Relaxed surfaces of C3Ta4Ga2 (P-3m1)

Miller indices refer to the conventional cell with roughly a = 3.1 Å, c = 14.1 Å. A slab's termination, or an adsorbate's site, needn't be the most stable one. Unless it was free, the lattice is the bulk crystal's, which may come from another functional.

A (01-13) slab (15 C, 10 Ga and 20 Ta atoms), relaxed in r2SCAN:
45
Lattice="3.1175 0 0 -1.5587 16.4252 0 0 0 25.2346" pbc="T T F"
C 1.559 10.576 7.633
Ta 0 9.16 7.856
Ta 0 12.162 7.946
C 1.559 13.736 7.869
C 0 0.468 8.062
Ga 1.559 6.82 8.118
Ga 0 4.379 8.166
Ta 0 15.274 8.166
Ta 1.559 1.888 8.403
Ta 1.559 10.454 9.929
C 0 11.97 10.024
Ta 1.559 13.501 10.199
C 0 15.086 10.249
Ta 0 0.268 10.385
Ga 1.559 5.555 10.371
Ga 0 8.101 10.415
C 1.559 1.793 10.537
Ta 0 3.257 10.735
Ta 0 11.824 12.178
C 1.559 13.295 12.369
Ta 0 14.859 12.492
C 0 0 12.617
Ga 1.559 9.51 12.562
Ta 1.559 1.566 12.743
Ga 0 6.916 12.673
C 0 3.13 12.865
Ta 1.559 4.602 13.056
Ta 1.559 13.169 14.499
C 0 14.632 14.697
Ga 1.559 8.325 14.82
Ta 1.559 16.157 14.85
Ga 0 10.871 14.863
C 1.559 1.34 14.986
Ta 0 2.924 15.036
C 1.559 4.455 15.211
Ta 0 5.971 15.305
Ta 0 14.537 16.832
Ta 1.559 1.151 17.069
Ga 0 9.605 17.116
Ga 1.559 12.046 17.069
C 1.559 15.957 17.173
Ta 1.559 4.263 17.288
C 0 2.689 17.365
Ta 1.559 7.265 17.379
C 0 5.85 17.601

A (01-15) slab (18 C, 12 Ga and 24 Ta atoms), relaxed in r2SCAN:
54
Lattice="3.1175 0 0 -1.5587 19.6573 0 0 0 27.796" pbc="T T F"
Ga 1.558 4.91 7.605
C 1.559 1.212 8.413
Ta 0 2.683 8.386
Ta 1.559 19.333 8.886
C 0 17.78 8.955
Ga 0 6.653 9.303
C 0 14.666 9.432
Ta 1.559 16.279 9.393
Ta 1.559 13.339 9.952
Ta 1.559 4.558 10.348
C 0 3.082 10.454
Ta 1.559 1.574 10.732
Ga -0.001 11.15 10.792
C 1.559 19.643 10.952
Ta 0 18.09 11.279
Ga 1.559 8.889 11.416
C 1.559 16.567 11.47
Ta 0 15.081 11.698
Ta 0 6.487 12.169
C 1.559 4.995 12.436
Ta 0 3.429 12.643
Ga 1.559 12.89 12.653
C 1.559 1.848 12.937
Ta 0 0.271 13.193
Ga 0 10.515 13.35
C 0 18.393 13.464
Ta 1.558 16.921 13.614
Ta 1.559 8.298 14.182
C 0 6.826 14.332
Ga 0 14.705 14.446
Ta 1.559 5.291 14.603
C 0 3.714 14.859
Ga 1.558 12.329 15.143
Ta 1.559 2.133 15.153
C 0 0.567 15.36
Ta 0 18.733 15.627
Ta 0 10.138 16.098
C 1.559 8.653 16.326
Ga 1.558 16.33 16.38
Ta 0 7.129 16.517
C 1.559 5.576 16.844
Ga 0.001 14.07 17.004
Ta 0 3.988 17.064
C 1.559 2.48 17.342
Ta 0 1.004 17.447
Ta 1.559 11.881 17.844
Ta 1.559 8.94 18.403
C 0 10.554 18.364
Ga 0 18.567 18.493
C 0 7.439 18.841
Ta 1.559 5.886 18.91
Ta 1.559 2.879 19.41
C 0 4.35 19.383
Ga 0.001 0.652 20.191

A (01-12) slab (15 C, 10 Ga and 20 Ta atoms), relaxed in r2SCAN with the first 17 atoms held:
45
Lattice="3.1175 0 0 0 15.2756 0 0 0 27.4558" pbc="T T F"
Ta 0 2.523 11.572
C 1.559 4.047 11.958
Ta 0 5.473 12.381
Ga 1.559 7.891 12.429
Ga 0 10.247 12.501
Ta 1.559 12.666 12.549
C 0 14.092 12.972
Ta 1.559 0.34 13.359
C 0 1.909 13.728
Ta 1.559 3.477 14.097
C 0 5.001 14.483
Ta 1.559 6.427 14.907
Ga 0 8.846 14.955
Ga 1.559 11.202 15.027
Ta 0 13.62 15.075
C 1.559 15.046 15.498
Ta 0 1.294 15.884
Ta 1.559 10.879 7.715
C 0 12.29 7.788
Ga 0 8.703 8.249
Ta 1.559 13.761 8.427
C 0 0.016 8.617
Ta 1.559 1.471 9.162
C 0 3.055 9.302
Ga 0 6.707 9.805
Ta 1.559 4.394 9.859
Ta 0 11.686 10.027
Ga 1.559 9.39 10.331
C 1.559 13.171 10.44
Ta 0 14.666 10.874
C 1.559 0.95 11.189
C 1.559 2.868 16.267
Ta 0 4.426 16.582
C 1.559 5.922 17.015
Ga 1.559 9.703 17.125
Ta 0 7.407 17.429
Ta 1.559 14.699 17.597
Ga 0 12.386 17.651
C 0 0.763 18.154
Ta 1.559 2.346 18.294
C 0 3.802 18.839
Ta 1.559 5.331 19.028
Ga 0 10.39 19.206
C 0 6.803 19.668
Ta 1.559 8.214 19.74

A (0 1 -1 11) slab (27 C, 18 Ga and 36 Ta atoms), relaxed in r2SCAN with the first 48 atoms held:
81
Lattice="3.1175 0 0 -1.5587 32.9568 0 0 0 29.6553" pbc="T T F"
Ta 0 31.566 11.698
Ta 1.559 26.439 11.976
C 1.559 2.433 12.054
Ta 0 11.383 12.132
Ta 1.559 6.256 12.41
Ga 1.559 22.222 12.438
C 1.559 30.196 12.469
C 1.559 10.059 12.81
Ga 1.559 18.033 12.841
Ta 0 1.042 12.869
Ta 0 28.872 13.147
C 0 4.866 13.225
Ta 1.559 13.816 13.303
Ta 0 8.689 13.581
Ga 0 24.655 13.609
C 0 32.629 13.64
Ta 1.559 3.475 14.039
C 0 12.492 13.98
Ga 0 20.466 14.011
Ta 1.559 31.305 14.317
C 1.559 7.298 14.395
Ta 0 16.249 14.473
C 0 2.105 14.81
Ta 1.559 11.122 14.751
Ga 1.559 27.087 14.779
Ta 0 5.908 15.21
C 1.559 14.924 15.151
Ga 1.559 22.899 15.182
Ta 1.559 0.781 15.488
C 0 9.731 15.566
Ta 1.559 18.682 15.644
Ta 0 13.555 15.922
Ga 0 29.52 15.95
C 1.559 4.538 15.981
C 0 17.357 16.321
Ta 1.559 8.341 16.38
Ga 0 25.332 16.352
Ta 0 3.214 16.658
C 1.559 12.164 16.736
Ta 0 21.115 16.815
Ta 1.559 15.988 17.092
Ga 1.559 31.953 17.121
C 0 6.971 17.152
C 1.559 19.79 17.492
Ga 1.559 27.765 17.523
Ta 0 10.774 17.551
Ta 1.559 5.646 17.829
C 0 14.597 17.907
Ta 0 1.534 7.575
C 1.559 0.203 8.097
Ta 1.559 4.04 8.641
Ta 1.559 31.86 9.081
C 0 2.737 9.309
C 0 30.427 9.671
Ta 0 6.494 9.794
Ta 1.559 1.393 10.103
C 1.559 5.189 10.454
Ta 1.559 29.165 10.612
C 1.559 32.922 10.878
Ta 1.559 8.945 10.974
Ta 0 3.819 11.241
C 0 27.627 11.191
Ga 0 19.912 11.379
C 0 7.627 11.625
Ta 0 18.35 18.185
Ga 1.559 1.427 18.251
C 1.559 9.414 18.329
Ta 1.559 13.186 18.693
Ga 0 30.107 18.689
Ta 0 8.079 19.032
C 1.559 17.091 19.124
Ga 0 3.768 19.339
C 0 11.836 19.479
Ta 0 15.658 19.715
Ga 1.559 32.557 19.824
Ta 1.559 10.532 20.157
Ga 1.559 6.412 20.639
C 1.559 14.371 20.701
Ga 1.559 1.89 21.022
Ta 0 13.033 21.218
Ga 0 4.406 21.843

A (0 1 -1 10) slab (27 C, 18 Ga and 36 Ta atoms), relaxed in r2SCAN with the first 52 atoms held:
81
Lattice="3.1175 0 0 0 30.5464 0 0 0 31.018" pbc="T T F"
C 0 7.591 11.865
Ga 0 19.76 11.96
C 1.559 2.386 12.081
C 0 27.727 12.296
Ta 0 11.327 12.502
Ta 1.559 6.193 12.583
Ta 0 0.965 12.841
Ta 1.559 26.378 12.922
C 1.559 9.978 13.128
Ga 1.559 22.146 13.223
C 0 4.772 13.344
Ga 1.559 17.945 13.464
C 1.559 30.113 13.559
Ta 0 8.579 13.846
Ta 1.559 13.713 13.765
Ta 1.559 3.352 14.104
Ta 0 28.764 14.185
C 0 12.364 14.391
Ga 0 24.532 14.486
C 1.559 7.159 14.607
Ga 0 20.331 14.727
C 0 1.953 14.822
Ta 0 16.1 15.028
Ta 1.559 10.966 15.109
Ta 1.559 0.604 15.448
Ta 0 5.738 15.367
C 1.559 14.75 15.654
Ga 1.559 26.918 15.749
C 0 9.545 15.87
Ga 1.559 22.718 15.99
C 1.559 4.339 16.085
Ta 1.559 18.486 16.291
Ta 0 13.352 16.372
Ta 1.559 8.124 16.63
Ta 0 2.99 16.711
C 0 17.136 16.917
Ga 0 29.304 17.012
C 1.559 11.931 17.132
C 0 6.726 17.348
Ga 0 25.104 17.253
Ta 1.559 15.738 17.635
Ta 0 20.872 17.554
Ta 0 10.51 17.893
Ta 1.559 5.376 17.974
C 1.559 19.522 18.18
Ga 1.559 1.144 18.275
C 0 14.317 18.395
Ga 1.559 27.49 18.516
C 1.559 9.112 18.611
Ta 0 18.124 18.898
Ta 0 7.762 19.237
Ta 1.559 12.896 19.156
Ta 0 1.671 7.571
C 1.559 0.325 8.042
Ta 1.559 4.129 8.732
Ta 0 29.541 8.984
C 0 2.801 9.35
C 1.559 28.098 9.51
Ta 0 6.535 9.985
Ta 1.559 1.431 10.095
Ta 0 26.81 10.393
C 1.559 5.204 10.59
C 0 30.514 10.822
C 1.559 25.267 10.911
Ta 0 3.804 11.322
Ta 1.559 8.932 11.254
Ta 1.559 29.129 11.617
Ta 0 24.154 11.789
Ga 0 3.529 19.504
C 1.559 16.782 19.731
Ga 0 29.836 19.778
C 0 11.514 19.866
Ta 0 15.308 20.257
Ta 1.559 10.159 20.528
Ga 1.559 5.83 20.678
Ga 1.559 1.633 21.015
C 1.559 13.987 21.204
Ta 0 12.624 21.651
Ga 0 8.428 22.075
Ga 0 3.908 22.289
Ga 1.559 6.381 23.205

A (10-10) slab (12 C, 8 Ga and 16 Ta atoms), relaxed in r2SCAN with the first 18 atoms held:
36
Lattice="3.1175 0 0 0 14.2894 0 0 0 28.399" pbc="T T F"
C 1.559 2.626 11.95
Ga 1.559 8.234 11.95
Ta 1.559 12.952 11.95
C 0 0 12.85
Ta 0 3.81 12.85
Ta 0 10.479 12.85
Ta 1.559 1.337 13.75
Ga 1.559 6.055 13.75
C 1.559 11.664 13.75
C 0 2.626 14.649
Ga 0 8.234 14.649
Ta 0 12.952 14.649
C 1.559 0 15.549
Ta 1.559 3.81 15.549
Ta 1.559 10.479 15.549
Ta 0 1.337 16.449
Ga 0 6.055 16.449
C 0 11.664 16.449
Ta 0 10.379 7.828
C 1.559 11.713 8.278
Ga 0 8.08 9.437
Ta 0 12.935 9.367
C 1.559 0.046 10.095
Ta 1.559 10.451 10.196
Ta 0 1.22 11.149
C 0 11.699 11.068
Ga 0 6.092 11.261
Ga 1.559 8.198 17.138
Ta 1.559 13.07 17.25
C 1.559 2.591 17.331
Ta 0 3.839 18.203
C 0 14.243 18.304
Ta 1.559 1.355 19.032
Ga 1.559 6.21 18.962
C 0 2.577 20.121
Ta 1.559 3.91 20.571

A (03-31) slab (36 C, 24 Ga and 48 Ta atoms), relaxed in r2SCAN with the first 64 atoms held:
108
Lattice="3.1175 0 0 -1.5587 42.9532 0 0 0 29.6896" pbc="T T F"
C 0 28.862 11.701
Ta 1.559 13.21 11.785
Ta 0 25.059 11.941
C 1.559 40.559 11.866
Ga 1.559 8.501 12.082
Ga 1.559 34.962 12.219
C 1.559 2.903 12.434
Ta 0 18.403 12.36
Ta 1.559 30.253 12.515
C 0 14.601 12.599
Ta 0 41.902 12.683
Ta 0 10.798 12.839
C 1.559 26.298 12.764
Ga 0 37.193 12.98
Ga 1.559 20.701 13.117
Ta 0 4.142 13.258
C 0 31.595 13.333
Ta 1.559 15.991 13.414
C 0 0.339 13.498
Ta 0 27.641 13.582
C 1.559 12.037 13.663
Ta 1.559 39.49 13.737
Ga 0 22.931 13.878
Ga 1.559 6.439 14.015
C 0 17.334 14.231
Ta 1.559 32.834 14.156
Ta 1.559 1.73 14.312
C 1.559 29.031 14.396
Ta 0 13.379 14.48
Ta 1.559 25.229 14.635
C 0 40.729 14.561
Ga 0 8.67 14.776
Ga 0 35.131 14.913
C 0 3.073 15.129
Ta 1.559 18.573 15.054
Ta 0 30.422 15.21
C 1.559 14.77 15.294
Ta 1.559 42.071 15.378
Ta 1.559 10.967 15.533
C 0 26.467 15.459
Ga 1.559 37.362 15.675
Ga 0 20.87 15.811
Ta 1.559 4.312 15.953
C 1.559 31.765 16.027
Ta 0 16.161 16.108
C 1.559 0.509 16.192
Ta 1.559 27.81 16.276
C 0 12.206 16.357
Ta 0 39.659 16.432
Ga 1.559 23.101 16.573
Ga 0 6.609 16.71
C 1.559 17.504 16.925
Ta 0 33.004 16.851
Ta 0 1.9 17.006
C 0 29.201 17.09
Ta 1.559 13.549 17.174
Ta 0 25.398 17.33
C 1.559 40.898 17.255
Ga 1.559 8.84 17.471
Ga 1.559 35.301 17.608
Ta 0 18.743 17.749
C 1.559 3.243 17.823
Ta 1.559 30.592 17.904
C 0 14.94 17.988
Ta 0 10.379 7.834
C 1.559 11.735 8.198
Ta 1.559 39.079 8.704
C 0 40.435 9.086
Ta 0 13.026 9.21
Ta 1.559 24.966 9.486
Ga 0 8.185 9.581
C 1.559 14.466 9.842
C 0 26.255 9.972
Ta 1.559 41.717 10.104
Ta 1.559 10.598 10.193
Ga 1.559 36.889 10.419
C 1.559 0.209 10.746
Ga 0 20.631 10.737
Ta 0 15.711 10.815
C 0 11.899 10.985
Ta 1.559 27.482 11.014
Ta 0 39.289 11.07
Ga 1.559 22.794 11.261
Ga 0 6.322 11.532
C 1.559 17.177 11.475
Ta 0 1.447 11.722
Ta 0 42.355 17.968
C 1.559 26.625 18.215
Ga 0 37.48 18.157
Ga 1.559 21.008 18.429
Ta 0 4.512 18.62
Ta 1.559 16.32 18.676
C 0 31.902 18.705
C 0 0.639 18.943
Ta 0 28.09 18.875
Ga 0 23.17 18.952
Ga 1.559 6.912 19.271
Ta 1.559 33.204 19.496
Ta 1.559 2.084 19.585
C 0 17.547 19.718
C 1.559 29.336 19.848
Ga 0 35.617 20.109
Ta 1.559 18.835 20.204
Ta 0 30.775 20.48
C 0 3.366 20.603
Ta 1.559 4.723 20.985
C 1.559 32.067 21.492
Ta 0 33.423 21.856
